Relaxed structures: Fm-3m TiN(100) on P63/m Si3N4(10-10)

5 cells of TiN(100) on 2 of Si3N4(10-10), with [011] along [0001]; the film is strained by +1.5% and −3.0% in the plane and +0.4% along its normal. The learned potential PET-MAD placed the film on the substrate, for up to three pairs of terminations. DFT then relaxed up to 6 Å on each side of the interface, with the rest of the substrate held and the rest of the film rigid, and the same atoms of each slab alone.

The interface (78 N, 36 Si and 30 Ti atoms), relaxed in r2SCAN+rVV10:
144
Lattice="2.9027 0 0 0 15.1942 0 0 0 44.8" pbc="T T F"
N 2.179 3.792 7.118
N 2.179 11.389 7.118
N 2.175 6.566 7.236
N 2.175 14.164 7.236
Si 0.724 7.366 7.298
Si 0.724 14.963 7.298
N 0.725 1.39 7.42
N 0.725 8.987 7.42
Si 2.177 2.332 7.824
Si 2.177 9.929 7.824
Si 2.178 5.009 8.192
Si 2.178 12.606 8.192
N 0.726 5.274 9.147
N 0.726 12.871 9.147
N 2.177 2.349 9.581
N 2.177 9.946 9.581
Si 0.726 2.409 10.523
Si 0.726 10.006 10.523
Si 0.724 5.399 10.883
Si 0.724 12.996 10.883
N 2.175 6.233 11.326
N 2.175 13.831 11.326
N 0.725 1.015 11.542
N 0.725 3.803 11.548
N 0.725 8.612 11.542
N 0.725 11.4 11.548
Si 2.177 0.215 12.034
Si 2.177 7.812 12.034
Si 0.726 3.583 13.27
Si 0.726 11.18 13.27
N 2.177 0 13.749
N 2.177 7.597 13.749
N 2.177 2.776 13.769
N 2.177 10.373 13.769
N 0.726 5.169 13.97
N 0.726 12.766 13.97
Si 2.177 6.005 14.42
Si 2.177 13.602 14.42
Si 2.177 1.377 14.792
Si 2.177 8.974 14.792
N 0.726 1.406 15.741
N 0.726 9.003 15.741
N 2.177 6.191 16.143
N 2.177 13.788 16.143
Si 0.726 6.22 17.091
Si 0.726 13.817 17.091
Si 0.726 1.592 17.464
Si 0.726 9.189 17.464
N 2.177 2.428 17.913
N 2.177 10.025 17.913
N 0.726 0 18.135
N 0.726 4.821 18.114
N 0.726 7.597 18.135
N 0.726 12.418 18.114
Si 2.177 4.014 18.614
Si 2.177 11.611 18.614
Si 0.726 7.382 19.849
Si 0.726 14.979 19.849
N 2.177 6.561 20.332
N 2.177 11.325 20.279
N 2.177 14.161 20.285
N 2.177 3.787 20.366
N 0.726 1.347 20.642
N 0.726 8.929 20.655
Si 2.177 2.2 21.1
Si 2.177 9.794 21.073
Si 2.177 12.731 21.226
Si 2.177 5.188 21.39
N 0.726 12.722 22.108
N 0.726 5.257 22.358
N 2.177 10.156 22.785
N 2.177 2.402 22.856
Si 0.726 10.398 23.737
Si 0.726 13.162 23.733
Si 0.726 2.536 23.837
N 2.177 14.09 23.907
Si 0.726 5.472 24.087
N 2.177 6.442 24.493
N 0.726 11.798 24.716
N 0.726 3.928 24.838
N 0.726 8.96 24.805
N 0.726 1.062 24.906
Si 2.177 0.092 25.063
Si 2.177 8.063 25.139
N 2.177 14.515 26.664
Ti 0.725 12.479 26.786
Ti 0.726 3.708 26.912
N 2.177 8.051 26.899
N 2.177 11.12 27.017
N 2.177 2.249 27.113
N 2.177 5.144 27.142
Ti 0.726 9.711 27.146
Ti 0.726 0.849 27.198
Ti 0.726 6.524 27.296
N 0.726 12.776 28.998
N 0.726 9.715 29.149
Ti 2.177 11.269 29.127
Ti 2.177 14.281 29.061
N 0.726 0.63 29.174
Ti 2.177 2.17 29.23
N 0.726 3.647 29.196
N 0.726 6.653 29.227
Ti 2.177 8.175 29.197
Ti 2.177 5.121 29.266
Ti 0.726 0.589 31.224
Ti 0.726 9.731 31.221
Ti 0.726 12.77 31.187
N 2.177 14.268 31.23
N 2.177 2.121 31.323
Ti 0.726 3.636 31.303
N 2.177 5.155 31.341
Ti 0.726 6.692 31.27
N 2.177 8.214 31.297
N 2.177 11.255 31.271
N 0.727 0.605 33.379
Ti 2.176 2.126 33.408
N 0.727 3.644 33.379
Ti 2.176 5.165 33.408
N 0.727 6.683 33.379
Ti 2.176 8.204 33.408
N 0.727 9.722 33.379
Ti 2.176 11.242 33.408
N 0.727 12.761 33.379
Ti 2.176 14.281 33.408
Ti 0.725 0.605 35.494
N 2.178 2.124 35.514
Ti 0.725 3.643 35.494
N 2.178 5.163 35.514
Ti 0.725 6.682 35.494
N 2.178 8.202 35.514
Ti 0.725 9.721 35.494
N 2.178 11.241 35.514
Ti 0.725 12.76 35.494
N 2.178 14.279 35.514
Ti 2.178 2.123 37.501
Ti 2.178 5.162 37.501
Ti 2.178 8.201 37.501
Ti 2.178 11.24 37.501
Ti 2.178 14.279 37.501
N 0.728 0.606 37.69
N 0.728 3.645 37.69
N 0.728 6.684 37.69
N 0.728 9.723 37.69
N 0.728 12.761 37.69

The strained slab of Fm-3m TiN(100) alone (30 N and 30 Ti atoms), relaxed in r2SCAN+rVV10:
60
Lattice="2.9027 0 0 0 15.1942 0 0 0 24" pbc="T T F"
N 2.177 2.131 6.658
N 2.177 5.17 6.658
N 2.177 8.209 6.658
N 2.177 11.248 6.658
N 2.177 14.287 6.658
Ti 0.726 0.612 6.838
Ti 0.726 3.651 6.838
Ti 0.726 6.689 6.838
Ti 0.726 9.729 6.838
Ti 0.726 12.767 6.838
N 0.726 0.612 8.815
N 0.726 3.651 8.815
N 0.726 6.69 8.815
N 0.726 9.729 8.815
N 0.726 12.767 8.815
Ti 2.177 2.132 8.861
Ti 2.177 5.17 8.861
Ti 2.177 8.209 8.861
Ti 2.177 11.248 8.861
Ti 2.177 14.287 8.861
Ti 0.726 0.612 10.905
Ti 0.726 3.651 10.905
Ti 0.726 6.69 10.905
Ti 0.726 9.729 10.905
Ti 0.726 12.767 10.905
N 2.177 2.131 10.972
N 2.177 5.17 10.972
N 2.177 8.209 10.972
N 2.177 11.248 10.972
N 2.177 14.287 10.972
N 0.727 0.612 13.047
N 0.727 3.651 13.047
N 0.727 6.689 13.047
N 0.727 9.728 13.047
N 0.727 12.767 13.047
Ti 2.177 2.132 13.076
Ti 2.177 5.171 13.076
Ti 2.177 8.21 13.076
Ti 2.177 11.249 13.076
Ti 2.177 14.288 13.076
Ti 0.725 0.611 15.161
N 2.178 2.131 15.181
Ti 0.725 3.65 15.161
N 2.178 5.169 15.181
Ti 0.725 6.689 15.161
N 2.178 8.208 15.181
Ti 0.725 9.727 15.161
N 2.178 11.247 15.181
Ti 0.725 12.766 15.161
N 2.178 14.286 15.181
Ti 2.178 2.13 17.169
Ti 2.178 5.169 17.169
Ti 2.178 8.207 17.169
Ti 2.178 11.246 17.169
Ti 2.178 14.285 17.169
N 0.728 0.613 17.358
N 0.728 3.651 17.358
N 0.728 6.69 17.358
N 0.728 9.729 17.358
N 0.728 12.768 17.358
